Relaxed surfaces of NF3 (Pnma)

Miller indices refer to the conventional cell with roughly a = 6.9 Å, b = 7.5 Å, c = 4.7 Å. A slab's termination, or an adsorbate's site, needn't be the most stable one. Unless it was free, the lattice is the bulk crystal's, which may come from another functional.

A (210) slab (48 F and 16 N atoms), relaxed in r2SCAN+rVV10:
64
Lattice="4.5646 0 0 0 15.8373 0 0 0 23.0244" pbc="T T F"
F 1.802 5.886 6.4
F 0.48 13.805 6.4
N 4.477 0.894 6.779
N 2.37 8.813 6.779
F 1.272 0.977 7.025
F 4.072 2.189 7.023
F 1.01 8.896 7.025
F 2.775 10.108 7.023
F 1.733 3.948 7.3
F 3.553 5.079 7.335
F 0.549 11.866 7.3
F 3.294 12.997 7.335
N 2.195 5.226 7.549
N 0.088 13.144 7.549
F 4.031 0.245 7.915
F 2.816 8.164 7.915
F 0.506 7.137 9.342
F 1.776 15.055 9.342
N 2.351 2.169 9.685
N 4.496 10.087 9.685
F 0.988 2.257 9.914
F 1.294 10.176 9.914
F 2.764 3.456 9.967
F 4.083 11.375 9.967
F 0.495 5.166 10.175
F 3.278 6.357 10.222
F 1.788 13.085 10.175
F 3.569 14.276 10.222
N 0.074 6.451 10.461
N 2.208 14.369 10.461
F 2.778 1.491 10.811
F 4.069 9.409 10.811
F 0.495 0.448 12.214
F 1.787 8.367 12.214
N 4.491 3.407 12.563
N 2.356 11.326 12.563
F 1.286 3.501 12.803
F 4.07 4.692 12.85
F 0.996 11.419 12.803
F 2.777 12.61 12.85
F 1.801 6.402 13.058
F 3.577 7.601 13.11
F 0.481 14.32 13.058
F 3.27 15.52 13.11
N 2.214 7.689 13.34
N 0.069 15.608 13.34
F 4.059 2.721 13.682
F 2.788 10.64 13.682
F 1.749 1.694 15.109
F 0.533 9.613 15.109
N 2.37 4.632 15.475
N 4.477 12.551 15.475
F 1.012 4.779 15.689
F 2.831 5.91 15.724
F 1.271 12.698 15.689
F 4.016 13.829 15.724
F 3.555 0.962 15.999
F 0.493 7.668 16.001
F 3.292 8.881 15.999
F 1.79 15.587 16.001
N 2.194 1.045 16.245
N 0.088 8.963 16.245
F 2.763 3.971 16.625
F 4.084 11.89 16.625

A (201) slab (60 F and 20 N atoms), relaxed in r2SCAN+rVV10:
80
Lattice="7.2765 0 0 0 11.0623 0 0 0 25.6557" pbc="T T F"
F 4.388 0.363 6.36
F 6.527 0.363 6.36
N 1.819 3.653 6.632
F 0.749 2.847 6.96
F 2.889 2.847 6.96
N 5.457 0.291 7.233
F 1.819 9.78 7.44
F 1.819 4.555 7.684
F 5.457 1.56 7.779
F 5.457 6.736 7.771
N 1.819 0.007 7.938
F 4.386 8.547 8.171
F 6.529 8.547 8.171
N 5.457 7.807 8.64
F 0.749 11.03 8.812
F 2.889 11.03 8.812
F 4.389 4.072 9.067
F 6.526 4.072 9.067
N 1.819 7.253 9.204
F 0.749 6.505 9.656
F 2.889 6.505 9.656
N 5.457 4.016 9.94
F 1.819 2.495 10.032
F 1.819 8.306 10.102
F 5.457 10.57 10.244
F 5.457 5.298 10.465
N 1.819 3.74 10.636
F 4.388 1.265 10.847
F 6.527 1.265 10.847
N 5.457 0.479 11.231
F 0.749 3.628 11.503
F 2.889 3.628 11.503
F 4.388 7.873 11.623
F 6.526 7.873 11.623
N 1.819 11.022 11.777
F 0.749 10.246 12.18
F 2.889 10.246 12.18
N 5.457 7.804 12.495
F 1.819 6.229 12.618
F 1.819 0.955 12.74
F 5.457 3.29 12.916
F 5.457 9.077 13.037
N 1.819 7.503 13.161
F 4.388 5.061 13.476
F 6.527 5.061 13.476
N 5.457 4.285 13.879
F 0.75 7.434 14.033
F 2.888 7.434 14.033
F 4.388 0.616 14.152
F 6.527 0.616 14.152
N 1.819 3.766 14.425
F 0.75 2.98 14.809
F 2.889 2.98 14.809
N 5.457 0.504 15.02
F 1.819 10.008 15.191
F 1.819 4.736 15.412
F 5.457 1.75 15.624
F 5.457 7.001 15.554
N 1.819 0.228 15.715
F 4.387 8.802 16
F 6.527 8.802 16
N 5.457 8.054 16.452
F 0.75 0.172 16.588
F 2.888 0.172 16.588
F 4.387 4.277 16.843
F 6.527 4.277 16.843
N 1.819 7.5 17.015
F 0.748 6.76 17.484
F 2.89 6.76 17.484
N 5.457 4.238 17.717
F 1.819 2.684 17.876
F 1.819 8.571 17.885
F 5.457 10.752 17.972
F 5.457 5.526 18.215
N 1.819 3.954 18.423
F 4.388 1.398 18.695
F 6.527 1.398 18.695
N 5.457 0.592 19.024
F 0.75 3.882 19.296
F 2.888 3.882 19.296

A (100) slab (24 F and 8 N atoms), relaxed in r2SCAN+rVV10:
32
Lattice="4.5646 0 0 0 7.2765 0 0 0 24.681" pbc="T T F"
N 2.348 5.457 6.373
F 0.998 5.457 6.685
F 2.802 4.387 7.115
F 2.802 6.527 7.115
F 0.548 0.75 8.092
F 0.548 2.888 8.092
F 3.31 1.819 8.541
N 0.096 1.819 8.842
N 4.493 5.457 9.573
F 1.293 5.457 9.808
F 4.079 4.388 10.343
F 4.079 6.527 10.343
F 1.801 0.749 11.204
F 1.801 2.889 11.204
F 3.582 1.819 11.73
N 2.219 1.819 11.972
N 2.346 5.457 12.708
F 0.983 5.457 12.951
F 2.764 4.388 13.477
F 2.764 6.527 13.477
F 0.486 0.75 14.338
F 0.486 2.889 14.338
F 3.272 1.819 14.873
N 0.072 1.819 15.108
N 4.469 5.457 15.839
F 1.255 5.457 16.139
F 4.017 4.388 16.589
F 4.017 6.526 16.589
F 1.762 0.749 17.566
F 1.762 2.889 17.566
F 3.566 1.819 17.996
N 2.217 1.819 18.308
